Relaxed structures from a DFT study of Gd in place of Hf at the 180° domain wall on (010) in polar orthorhombic (Pca21) HfO2

They can include metastable forms and reference structures, such as a clean host or a free molecule. Learned potentials proposed many of the starting structures, and made any amorphous part.

The defect with the wall at one place (GdHf55O112, charge -1), relaxed in r2SCAN+rVV10:
168
Lattice="5.0433 5.2312 0 -5.0433 5.2312 0 0.0001 0.0002 35.0619" pbc="T T T"
O -1.294 1.37 0.253
O -3.815 6.473 0.253
O 1.228 6.474 0.252
O -1.294 6.602 0.252
Hf 0.012 2.794 1.157
Hf -2.51 5.05 1.158
Hf 2.533 5.05 1.158
Hf 0.012 8.026 1.158
O -3.154 3.28 2.126
O 1.89 3.28 2.126
O -0.632 4.565 2.126
O -0.632 9.796 2.126
O -0.615 1.949 2.899
O -3.136 5.896 2.899
O 1.907 5.896 2.899
O -0.615 7.18 2.899
Hf 0.04 0.175 3.845
Hf 0.04 5.406 3.845
Hf -2.481 7.67 3.845
Hf 2.562 7.67 3.845
O -1.223 3.852 4.794
O -3.744 3.993 4.794
O 1.299 3.993 4.794
O -1.223 9.083 4.794
O 1.301 1.377 5.225
O -1.22 6.468 5.225
O 3.823 6.468 5.225
O 1.301 6.609 5.225
Hf 0.043 2.791 6.165
Hf -2.479 5.054 6.165
Hf 2.565 5.054 6.165
Hf 0.043 8.022 6.165
O -3.131 3.281 7.119
O 1.912 3.281 7.12
O -0.609 4.565 7.12
O -0.609 9.796 7.119
O -0.618 1.951 7.893
O -3.14 5.895 7.894
O 1.903 5.895 7.893
O -0.618 7.182 7.893
Hf 0.027 0.179 8.852
Hf 0.027 5.41 8.852
Hf -2.494 7.666 8.852
Hf 2.549 7.666 8.852
O 1.247 3.861 9.767
O -1.274 3.985 9.767
O 3.769 3.985 9.766
O 1.247 9.092 9.767
O 1.279 1.367 10.223
O -1.243 6.479 10.223
O 3.8 6.479 10.223
O 1.279 6.597 10.223
Hf -0.02 2.795 11.156
Hf -2.542 5.051 11.156
Hf 2.502 5.051 11.156
Hf -0.02 8.026 11.156
O -1.895 3.278 12.098
O 3.148 3.278 12.097
O 0.628 4.567 12.099
O 0.626 9.799 12.098
O 0.625 1.946 12.87
O -1.896 5.901 12.869
O 3.148 5.9 12.869
O 0.626 7.176 12.869
Hf -0.029 0.173 13.843
Hf -0.029 5.405 13.843
Hf -2.551 7.673 13.843
Hf 2.493 7.671 13.843
O 1.228 3.848 14.775
O -1.293 3.999 14.772
O 3.749 3.998 14.77
O 1.229 9.078 14.768
O -1.279 1.382 15.195
O -3.8 6.464 15.191
O 1.243 6.461 15.191
O -1.279 6.614 15.192
Hf -0.023 2.788 16.167
Hf -2.548 5.058 16.168
Hf 2.499 5.057 16.17
Hf -0.023 8.021 16.168
O -1.869 3.293 17.111
O 0.656 4.547 17.123
O -1.868 8.522 17.113
O 0.642 9.792 17.1
O -1.847 5.917 17.848
O 0.678 7.15 17.839
O 0.666 1.929 17.85
O 3.193 5.907 17.858
Hf 2.527 7.67 18.849
Hf 0.001 0.164 18.861
Hf -0.007 5.41 18.853
Hf -2.531 7.676 18.854
O 1.264 9.078 19.699
O 1.253 3.857 19.785
O -1.267 3.993 19.771
O 3.772 3.987 19.786
O -1.258 1.371 20.218
O -3.772 6.475 20.181
O 1.259 6.487 20.201
O -1.263 6.618 20.195
Hf -0.009 2.8 21.183
Hf -2.511 5.052 21.169
Hf 2.493 5.06 21.183
Hf 0.001 8.033 21.167
O -4.314 4.537 21.974
O 0.615 4.613 22.096
O -1.841 3.304 22.158
O 3.238 3.357 22.19
O 0.735 2.041 22.846
O -1.889 5.92 22.898
O 2.995 5.957 22.883
O 0.586 7.233 22.936
Gd -0.028 0.123 23.842
Hf -0.025 5.409 23.867
Hf -2.539 7.68 23.899
Hf 2.481 7.68 23.894
O 1.21 3.878 24.822
O -1.288 4.007 24.843
O 3.688 3.916 24.944
O 1.273 9.006 24.956
O -1.353 1.426 25.317
O 1.207 6.442 25.261
O -1.277 6.575 25.266
O -3.762 6.554 25.351
Hf -0.032 2.789 26.202
Hf -2.557 5.06 26.218
Hf 2.476 5.061 26.217
Hf -0.051 7.994 26.231
O -1.857 3.327 27.244
O 0.649 4.545 27.213
O 0.634 9.785 27.22
O 3.168 3.307 27.265
O 0.609 1.948 27.974
O -1.886 5.917 27.954
O 3.143 5.91 27.96
O 0.642 7.16 27.957
Hf -0.058 0.174 28.898
Hf -0.051 5.4 28.901
Hf -2.583 7.671 28.912
Hf 2.479 7.677 28.9
O 1.215 3.85 29.887
O -1.303 4.003 29.892
O 3.739 4.003 29.896
O 1.218 9.077 29.882
O -1.326 1.388 30.308
O -3.849 6.457 30.312
O 1.197 6.461 30.305
O -1.322 6.614 30.304
Hf -0.055 2.788 31.232
Hf -2.578 5.057 31.231
Hf 2.466 5.06 31.231
Hf -0.054 8.019 31.227
O -1.917 3.286 32.213
O 3.124 3.285 32.212
O 0.605 4.557 32.213
O 0.606 9.787 32.213
O 0.604 1.952 32.983
O -1.917 5.892 32.982
O 3.128 5.892 32.983
O 0.605 7.183 32.981
Hf -0.039 0.179 33.917
Hf -0.04 5.411 33.917
Hf -2.561 7.665 33.917
Hf 2.481 7.665 33.917
O -1.262 3.864 34.858
O -3.784 3.98 34.858
O 1.26 3.981 34.858
O -1.262 9.095 34.858

The defect with the wall at one place (GdHf55O112, charge -1), relaxed in r2SCAN+rVV10:
168
Lattice="5.0433 5.2312 0 -5.0433 5.2312 0 0.0001 0.0002 35.0619" pbc="T T T"
O -1.217 1.365 0.214
O -3.739 6.478 0.214
O 1.305 6.478 0.214
O -1.217 6.596 0.214
Hf 0.081 2.794 1.148
Hf -2.441 5.049 1.147
Hf 2.603 5.049 1.148
Hf 0.081 8.025 1.147
O -3.087 3.276 2.088
O 1.956 3.277 2.089
O -0.566 4.566 2.09
O -0.565 9.798 2.089
O -0.563 1.944 2.861
O -3.087 5.899 2.86
O 1.957 5.899 2.86
O -0.565 7.175 2.86
Hf 0.091 0.172 3.834
Hf 0.091 5.403 3.834
Hf -2.431 7.67 3.834
Hf 2.612 7.671 3.834
O -1.167 3.846 4.766
O -3.687 3.997 4.761
O 1.355 3.997 4.763
O -1.167 9.076 4.76
O -1.182 1.232 5.183
O -1.182 6.459 5.183
O -3.702 6.611 5.187
O 1.341 6.613 5.183
Hf 0.085 2.786 6.159
Hf -2.438 5.055 6.162
Hf 2.61 5.057 6.159
Hf 0.085 8.019 6.159
O -3.114 3.289 7.104
O 1.931 3.291 7.102
O -0.595 4.546 7.114
O -0.581 9.791 7.091
O -0.604 1.927 7.842
O -3.131 5.905 7.849
O 1.909 5.916 7.84
O -0.616 7.149 7.83
Hf 0.068 5.409 8.844
Hf -2.466 7.668 8.841
Hf 2.593 7.675 8.846
Hf 0.061 0.163 8.852
O -1.202 9.076 9.69
O -1.192 3.856 9.777
O -3.71 3.986 9.777
O 1.328 3.992 9.762
O 1.319 1.37 10.21
O -1.197 6.485 10.192
O 3.833 6.473 10.172
O 1.324 6.617 10.186
Hf 0.07 2.8 11.175
Hf -2.432 5.059 11.174
Hf 2.573 5.051 11.16
Hf 0.061 8.033 11.158
O -0.667 9.768 11.964
O 1.903 3.302 12.148
O -0.553 4.613 12.087
O -3.175 3.356 12.18
O -0.673 2.04 12.837
O 1.951 5.919 12.889
O -2.932 5.956 12.874
O -0.524 7.233 12.927
Gd 0.09 0.122 13.832
Hf 0.086 5.409 13.858
Hf -2.42 7.679 13.885
Hf 2.6 7.679 13.89
O -1.15 3.878 14.813
O 1.348 4.006 14.834
O -3.628 3.914 14.935
O -1.212 9.006 14.946
O -1.22 1.321 15.341
O -1.146 6.442 15.252
O 1.338 6.575 15.257
O -3.63 6.656 15.308
Hf 0.092 2.788 16.193
Hf -2.416 5.06 16.207
Hf 2.617 5.059 16.208
Hf 0.111 7.994 16.222
O 1.917 3.326 17.234
O -0.589 4.544 17.204
O -0.574 9.784 17.211
O -3.109 3.307 17.256
O 1.946 5.916 17.945
O -0.582 7.159 17.948
O -0.549 1.947 17.965
O -3.083 5.91 17.951
Hf 0.118 0.173 18.889
Hf 0.111 5.399 18.892
Hf -2.419 7.676 18.891
Hf 2.643 7.671 18.903
O -1.155 3.85 19.878
O -3.679 4.002 19.887
O 1.362 4.002 19.883
O -1.158 9.076 19.872
O -1.135 1.226 20.303
O -1.137 6.46 20.296
O -3.658 6.618 20.299
O 1.382 6.613 20.295
Hf 0.115 2.787 21.223
Hf -2.406 5.059 21.222
Hf 2.637 5.056 21.221
Hf 0.114 8.019 21.218
O -3.064 3.284 22.202
O 1.978 3.285 22.203
O -0.545 4.556 22.204
O -0.546 9.786 22.204
O -0.544 1.951 22.974
O -3.068 5.891 22.974
O 1.977 5.891 22.973
O -0.545 7.182 22.972
Hf 0.1 0.178 23.908
Hf 0.1 5.41 23.908
Hf -2.421 7.664 23.908
Hf 2.622 7.665 23.908
O -3.721 3.863 24.848
O 1.323 3.863 24.848
O -1.199 3.98 24.849
O -1.199 9.21 24.849
O -1.168 1.241 25.305
O -1.168 6.473 25.305
O -3.689 6.601 25.305
O 1.354 6.601 25.305
Hf 0.049 2.793 26.21
Hf -2.473 5.049 26.211
Hf 2.57 5.049 26.211
Hf 0.049 8.025 26.211
O -1.829 3.279 27.179
O -4.35 4.564 27.179
O 0.693 4.564 27.179
O -1.829 8.51 27.179
O 0.676 1.948 27.952
O -1.845 5.895 27.952
O 3.198 5.895 27.952
O 0.676 7.179 27.952
Hf 0.021 0.174 28.898
Hf 0.021 5.405 28.898
Hf -2.501 7.669 28.898
Hf 2.542 7.669 28.898
O 1.284 3.851 29.848
O -1.237 3.992 29.848
O 3.806 3.992 29.848
O 1.284 9.082 29.848
O -1.24 1.376 30.278
O -3.761 6.467 30.277
O 1.282 6.467 30.278
O -1.24 6.607 30.277
Hf 0.018 2.79 31.219
Hf -2.503 5.053 31.218
Hf 2.54 5.053 31.219
Hf 0.018 8.021 31.219
O -1.851 3.28 32.173
O -4.373 4.564 32.172
O 0.671 4.563 32.173
O -1.851 8.511 32.173
O 0.68 1.949 32.946
O -1.842 5.894 32.946
O 3.202 5.894 32.947
O 0.68 7.181 32.946
Hf 0.034 0.178 33.906
Hf 0.034 5.409 33.906
Hf -2.487 7.665 33.906
Hf 2.556 7.665 33.906
O -1.186 3.859 34.82
O -3.707 3.984 34.82
O 1.336 3.984 34.82
O -1.186 9.09 34.82

The defect with the wall at one place (GdHf55O112, charge -1), relaxed in r2SCAN+rVV10:
168
Lattice="5.0433 5.2312 0 -5.0433 5.2312 0 0.0001 0.0002 35.0619" pbc="T T T"
O -1.28 1.367 0.235
O -3.801 6.474 0.235
O 1.242 6.474 0.235
O -1.28 6.598 0.235
Hf 0.024 2.793 1.154
Hf -2.498 5.048 1.154
Hf 2.546 5.048 1.154
Hf 0.024 8.024 1.154
O -3.14 3.276 2.109
O 1.903 3.276 2.109
O -0.619 4.565 2.109
O -0.619 9.796 2.109
O -0.608 1.945 2.882
O -3.13 5.896 2.882
O 1.914 5.896 2.882
O -0.608 7.176 2.882
Hf 0.048 0.172 3.841
Hf 0.048 5.404 3.841
Hf -2.474 7.669 3.841
Hf 2.57 7.669 3.841
O -1.211 3.849 4.777
O -3.732 3.992 4.777
O 1.311 3.992 4.777
O -1.211 9.081 4.777
O 1.306 1.375 5.207
O -1.216 6.467 5.207
O 3.827 6.467 5.208
O 1.306 6.606 5.207
Hf 0.051 2.79 6.162
Hf -2.47 5.052 6.162
Hf 2.573 5.052 6.162
Hf 0.052 8.021 6.162
O -3.121 3.276 7.102
O 1.921 3.277 7.103
O -0.6 4.565 7.103
O -0.6 9.797 7.102
O -0.615 1.946 7.877
O -3.137 5.895 7.876
O 1.906 5.895 7.875
O -0.616 7.178 7.876
Hf 0.031 0.177 8.85
Hf 0.031 5.409 8.849
Hf -2.49 7.666 8.849
Hf 2.553 7.664 8.849
O -1.272 3.986 9.75
O 3.77 3.985 9.748
O 1.251 9.087 9.746
O 1.25 3.858 9.752
O 1.281 1.364 10.206
O -1.241 6.479 10.207
O 3.803 6.479 10.209
O 1.281 6.593 10.206
Hf -0.015 2.794 11.153
Hf -2.539 5.049 11.152
Hf 2.508 5.048 11.155
Hf -0.014 8.027 11.152
O -1.893 3.272 12.075
O 3.151 3.271 12.077
O 0.632 4.564 12.087
O 0.619 9.809 12.066
O 0.643 7.165 12.846
O 0.631 1.944 12.857
O -1.881 5.899 12.855
O 3.159 5.888 12.865
Hf -0.007 0.166 13.847
Hf -0.015 5.412 13.839
Hf -2.539 7.671 13.841
Hf 2.52 7.666 13.835
O 1.261 9.084 14.678
O 1.249 3.862 14.764
O -1.27 3.985 14.75
O 3.768 3.979 14.764
O -1.262 1.365 15.207
O -3.775 6.478 15.17
O 1.256 6.49 15.19
O -1.266 6.612 15.183
Hf -0.002 8.032 16.149
Hf -0.011 2.8 16.165
Hf -2.514 5.049 16.151
Hf 2.49 5.059 16.165
O -4.32 4.537 16.953
O -1.846 3.3 17.138
O 0.61 4.613 17.076
O 3.232 3.354 17.17
O 0.729 2.041 17.83
O -1.895 5.917 17.881
O 2.988 5.953 17.868
O 0.581 7.234 17.92
Gd -0.029 0.121 18.824
Hf -0.027 5.409 18.849
Hf -2.541 7.678 18.881
Hf 2.48 7.678 18.876
O 1.21 3.877 19.804
O -1.288 4.005 19.824
O 3.688 3.913 19.926
O 1.273 9.005 19.938
O 1.207 6.441 20.243
O -1.277 6.574 20.248
O -1.352 1.424 20.299
O -3.762 6.552 20.333
Hf -0.031 2.788 21.184
Hf -2.556 5.059 21.199
Hf 2.477 5.06 21.198
Hf -0.05 7.993 21.213
O -1.853 3.327 22.227
O 3.172 3.307 22.249
O 0.653 4.543 22.196
O 0.638 9.782 22.203
O -1.883 5.916 22.935
O 3.146 5.91 22.941
O 0.645 7.158 22.938
O 0.611 1.946 22.954
Hf -0.057 0.172 23.879
Hf -0.05 5.398 23.883
Hf -2.582 7.671 23.893
Hf 2.48 7.676 23.881
O 1.217 3.845 24.875
O -1.301 4.006 24.881
O 3.741 4.006 24.884
O 1.22 9.071 24.87
O -1.324 1.394 25.286
O -3.847 6.449 25.29
O 1.198 6.452 25.284
O -1.321 6.62 25.283
Hf -0.05 2.783 26.217
Hf -2.572 5.059 26.216
Hf 2.472 5.062 26.217
Hf -0.048 8.014 26.213
O -1.886 3.301 27.219
O 3.156 3.301 27.218
O 0.636 4.539 27.219
O 0.637 9.768 27.219
O 0.626 1.932 27.947
O -1.895 5.909 27.946
O 3.15 5.909 27.947
O 0.627 7.163 27.945
Hf -0.051 0.17 28.901
Hf -0.052 5.402 28.901
Hf -2.574 7.672 28.901
Hf 2.469 7.671 28.902
O 1.215 3.844 29.872
O -1.307 3.998 29.872
O 3.737 3.998 29.872
O 1.215 9.075 29.873
O -1.318 1.382 30.291
O -3.84 6.459 30.291
O 1.204 6.459 30.291
O -1.318 6.613 30.291
Hf -0.052 2.786 31.227
Hf -2.574 5.055 31.227
Hf 2.47 5.055 31.227
Hf -0.052 8.018 31.227
O -1.914 3.283 32.196
O 3.129 3.283 32.196
O 0.608 4.558 32.196
O 0.608 9.789 32.196
O 0.616 1.949 32.965
O -1.905 5.892 32.965
O 3.138 5.892 32.965
O 0.616 7.18 32.965
Hf -0.029 0.178 33.914
Hf -0.029 5.409 33.914
Hf -2.55 7.664 33.914
Hf 2.493 7.663 33.914
O -1.248 3.86 34.841
O -3.77 3.981 34.841
O 1.273 3.981 34.841
O -1.248 9.092 34.841

The defect with the wall at one place (GdHf55O112, charge -1), relaxed in r2SCAN+rVV10:
168
Lattice="5.0433 5.2312 0 -5.0433 5.2312 0 0.0001 0.0002 35.0619" pbc="T T T"
O -1.276 1.367 0.235
O -3.797 6.474 0.235
O 1.246 6.474 0.235
O -1.276 6.598 0.235
Hf 0.028 2.793 1.155
Hf -2.493 5.048 1.155
Hf 2.55 5.048 1.154
Hf 0.028 8.024 1.154
O -3.138 3.277 2.111
O 1.906 3.277 2.111
O -0.616 4.564 2.111
O -0.616 9.795 2.111
O -0.603 1.944 2.88
O -3.125 5.897 2.881
O 1.918 5.897 2.881
O -0.603 7.175 2.881
Hf 0.057 0.171 3.841
Hf 0.057 5.402 3.841
Hf -2.465 7.67 3.841
Hf 2.578 7.67 3.841
O -1.201 3.844 4.783
O -3.723 3.996 4.784
O 1.321 3.996 4.784
O -1.201 9.076 4.784
O 1.314 1.381 5.204
O -1.207 6.46 5.204
O 3.836 6.46 5.204
O 1.314 6.612 5.204
Hf 0.058 2.786 6.166
Hf -2.463 5.055 6.166
Hf 2.58 5.055 6.166
Hf 0.059 8.017 6.166
O -3.137 3.292 7.126
O 1.905 3.293 7.127
O -0.616 4.549 7.125
O -0.617 9.779 7.127
O -0.624 1.927 7.859
O -3.145 5.915 7.858
O 1.9 5.915 7.859
O -0.622 7.158 7.86
Hf 0.058 0.169 8.851
Hf 0.059 5.398 8.852
Hf -2.463 7.673 8.852
Hf 2.58 7.673 8.853
O -1.19 3.842 9.779
O -3.716 4 9.776
O 1.33 3.998 9.783
O -1.193 9.073 9.785
O 1.315 1.379 10.201
O -1.205 6.462 10.202
O 3.838 6.462 10.204
O 1.316 6.605 10.202
Hf 0.065 2.788 11.179
Hf 2.59 5.05 11.178
Hf -2.455 5.05 11.175
Hf 0.07 8.02 11.176
O -3.09 3.259 12.079
O 1.929 3.277 12.106
O -0.587 4.564 12.109
O -0.586 9.793 12.113
O -0.603 1.937 12.882
O -3.13 5.898 12.869
O 1.909 5.891 12.883
O -0.609 7.17 12.874
Hf 2.567 7.659 13.85
Hf 0.045 0.169 13.878
Hf 0.035 5.411 13.865
Hf -2.485 7.667 13.858
O 1.272 9.076 14.673
O 1.26 3.866 14.764
O -1.262 3.98 14.752
O 3.777 3.972 14.762
O 1.291 1.376 15.197
O -1.24 6.487 15.211
O 3.806 6.476 15.237
O 1.284 6.605 15.218
Hf -0.006 8.037 16.149
Hf -0.011 2.803 16.168
Hf -2.515 5.037 16.158
Hf 2.487 5.052 16.17
O -4.363 4.57 16.918
O -1.882 3.283 17.123
O 0.576 4.631 17.059
O 3.196 3.335 17.152
O 0.688 2.066 17.86
O -1.933 5.901 17.903
O 2.951 5.931 17.894
O 0.549 7.254 17.938
Gd -0.034 0.123 18.824
Hf -0.035 5.414 18.852
Hf -2.554 7.678 18.885
Hf 2.472 7.673 18.884
O 1.205 3.887 19.805
O -1.292 4.001 19.82
O 3.683 3.91 19.921
O 1.269 9.011 19.936
O 1.201 6.447 20.249
O 1.276 1.325 20.339
O -1.355 1.421 20.304
O -1.282 6.571 20.252
Hf -0.035 2.79 21.185
Hf -2.56 5.06 21.199
Hf 2.474 5.06 21.198
Hf -0.055 7.995 21.213
O -1.86 3.327 22.225
O 3.166 3.308 22.247
O 0.647 4.545 22.196
O 0.631 9.785 22.202
O -1.889 5.916 22.937
O 3.14 5.91 22.943
O 0.639 7.162 22.94
O 0.605 1.949 22.956
Hf -0.06 0.174 23.88
Hf -0.053 5.4 23.883
Hf -2.585 7.672 23.894
Hf 2.477 7.677 23.882
O 1.215 3.846 24.876
O -1.303 4.007 24.88
O 3.738 4.007 24.884
O 1.218 9.073 24.87
O -1.326 1.395 25.287
O -3.849 6.45 25.291
O 1.196 6.454 25.284
O -1.323 6.621 25.283
Hf -0.051 2.784 26.218
Hf -2.573 5.06 26.217
Hf 2.47 5.063 26.217
Hf -0.05 8.016 26.213
O -1.886 3.303 27.219
O 3.156 3.302 27.219
O 0.636 4.539 27.22
O 0.637 9.769 27.219
O 0.626 1.933 27.947
O -1.895 5.91 27.946
O 3.15 5.91 27.947
O 0.628 7.164 27.945
Hf -0.051 0.171 28.902
Hf -0.051 5.403 28.901
Hf -2.573 7.673 28.901
Hf 2.47 7.672 28.902
O 1.216 3.845 29.873
O -1.305 3.998 29.873
O 3.738 3.998 29.873
O 1.216 9.075 29.873
O -1.317 1.383 30.292
O -3.838 6.46 30.292
O 1.205 6.46 30.291
O -1.317 6.614 30.291
Hf -0.05 2.787 31.228
Hf -2.572 5.056 31.228
Hf 2.471 5.056 31.228
Hf -0.051 8.018 31.228
O -1.912 3.284 32.196
O 3.132 3.284 32.196
O 0.61 4.559 32.196
O 0.61 9.79 32.196
O 0.619 1.95 32.966
O -1.902 5.892 32.966
O 3.141 5.892 32.966
O 0.619 7.181 32.966
Hf -0.025 0.178 33.914
Hf -0.025 5.409 33.915
Hf -2.547 7.664 33.914
Hf 2.496 7.664 33.914
O -1.244 3.86 34.841
O -3.766 3.982 34.841
O 1.278 3.982 34.841
O -1.244 9.091 34.841

The defect with the wall at one place (GdHf55O112, charge -1), relaxed in r2SCAN+rVV10:
168
Lattice="5.0433 5.2312 0 -5.0433 5.2312 0 0.0001 0.0002 35.0619" pbc="T T T"
O -1.224 1.368 0.232
O -3.745 6.476 0.231
O 1.298 6.476 0.232
O -1.224 6.599 0.232
Hf 0.078 2.794 1.15
Hf -2.443 5.049 1.151
Hf 2.6 5.049 1.151
Hf 0.078 8.025 1.15
O -3.089 3.279 2.106
O 1.954 3.279 2.107
O -0.567 4.565 2.106
O -0.568 9.796 2.106
O -0.557 1.946 2.877
O -3.079 5.898 2.877
O 1.965 5.898 2.877
O -0.557 7.177 2.877
Hf 0.1 0.173 3.837
Hf 0.1 5.404 3.837
Hf -2.421 7.671 3.837
Hf 2.622 7.671 3.837
O -1.159 3.846 4.78
O -3.681 3.998 4.779
O 1.362 3.998 4.78
O -1.159 9.077 4.779
O -1.166 1.229 5.2
O -1.166 6.46 5.199
O -3.688 6.614 5.199
O 1.356 6.615 5.199
Hf 0.098 2.787 6.161
Hf -2.424 5.057 6.161
Hf 2.619 5.057 6.162
Hf 0.098 8.018 6.161
O -3.103 3.296 7.123
O 1.94 3.296 7.124
O -0.583 4.547 7.124
O -0.581 9.78 7.123
O -0.588 1.928 7.853
O -3.112 5.916 7.852
O 1.933 5.917 7.852
O -0.59 7.158 7.852
Hf 0.093 0.169 8.847
Hf 0.093 5.4 8.847
Hf -2.429 7.674 8.847
Hf 2.615 7.675 8.846
O -1.159 3.84 9.785
O -3.68 4.004 9.78
O 1.362 4.004 9.782
O -1.16 9.07 9.778
O -1.175 1.228 10.192
O -1.175 6.455 10.193
O -3.695 6.615 10.197
O 1.348 6.617 10.193
Hf 0.094 2.786 11.175
Hf -2.429 5.056 11.177
Hf 2.619 5.057 11.175
Hf 0.094 8.019 11.174
O -3.104 3.289 12.119
O 1.941 3.29 12.117
O -0.586 4.547 12.13
O -0.571 9.792 12.107
O -0.608 7.148 12.845
O -0.595 1.926 12.857
O -3.123 5.906 12.864
O 1.917 5.917 12.854
Hf 0.071 0.162 13.868
Hf 0.079 5.41 13.859
Hf -2.456 7.667 13.856
Hf 2.603 7.675 13.86
O -1.193 9.078 14.701
O -1.182 3.858 14.789
O -3.699 3.982 14.789
O 1.338 3.989 14.769
O -1.197 1.249 15.19
O -1.184 6.49 15.209
O -3.71 6.594 15.228
O 1.337 6.613 15.203
Hf 0.087 2.801 16.186
Hf 2.59 5.046 16.168
Hf -2.414 5.056 16.186
Hf 0.075 8.036 16.173
O -0.632 9.786 16.961
O 1.945 3.284 17.134
O -0.519 4.621 17.083
O -3.147 3.349 17.187
O -0.636 2.056 17.869
O -2.887 5.945 17.906
O 1.968 5.9 17.907
O -0.497 7.251 17.957
Gd -4.919 5.354 18.84
Hf 0.075 5.416 18.872
Hf 2.604 7.645 18.897
Hf -2.415 7.69 18.899
O 1.301 3.885 19.8
O -1.197 3.991 19.817
O 1.388 9 19.948
O -1.243 9.138 19.909
O -1.222 1.309 20.341
O -1.161 6.467 20.281
O 1.322 6.538 20.27
O -3.63 6.655 20.338
Hf 0.052 2.793 21.183
Hf -2.466 5.049 21.203
Hf 2.57 5.052 21.202
Hf 0.047 7.995 21.213
O -1.79 3.312 22.216
O -4.345 4.567 22.187
O 0.714 4.556 22.184
O -1.805 8.528 22.231
O 0.673 1.953 22.961
O -1.827 5.904 22.954
O 3.196 5.895 22.965
O 0.7 7.172 22.958
Hf 0.015 0.174 23.88
Hf 0.023 5.4 23.884
Hf -2.508 7.669 23.891
Hf 2.552 7.673 23.887
O 1.29 3.849 24.87
O -1.228 4.002 24.877
O 3.814 4 24.879
O 1.292 9.077 24.865
O -1.249 1.39 25.291
O -3.773 6.454 25.29
O 1.273 6.457 25.289
O -1.247 6.617 25.287
Hf 0.023 2.785 26.215
Hf -2.5 5.06 26.213
Hf 2.545 5.061 26.214
Hf 0.024 8.016 26.21
O -1.818 3.301 27.215
O -4.338 4.54 27.215
O 0.705 4.541 27.216
O -1.818 8.532 27.215
O 0.692 1.933 27.946
O -1.83 5.909 27.945
O 3.214 5.909 27.946
O 0.691 7.165 27.945
Hf 0.014 0.17 28.898
Hf 0.013 5.403 28.898
Hf -2.508 7.673 28.899
Hf 2.534 7.672 28.899
O 1.279 3.845 29.869
O -1.242 3.998 29.869
O 3.801 3.998 29.869
O 1.279 9.076 29.87
O -1.254 1.382 30.289
O -3.776 6.46 30.289
O 1.268 6.461 30.289
O -1.254 6.614 30.289
Hf 0.011 2.788 31.224
Hf -2.511 5.056 31.224
Hf 2.532 5.056 31.224
Hf 0.01 8.019 31.224
O -1.853 3.284 32.192
O -4.375 4.56 32.192
O 0.668 4.56 32.192
O -1.853 8.515 32.192
O 0.674 1.95 32.962
O -1.847 5.893 32.962
O 3.196 5.893 32.962
O 0.674 7.181 32.963
Hf 0.028 0.179 33.91
Hf 0.028 5.41 33.91
Hf -2.493 7.665 33.91
Hf 2.55 7.665 33.91
O -1.192 3.861 34.837
O -3.714 3.982 34.837
O 1.329 3.982 34.837
O -1.192 9.093 34.837
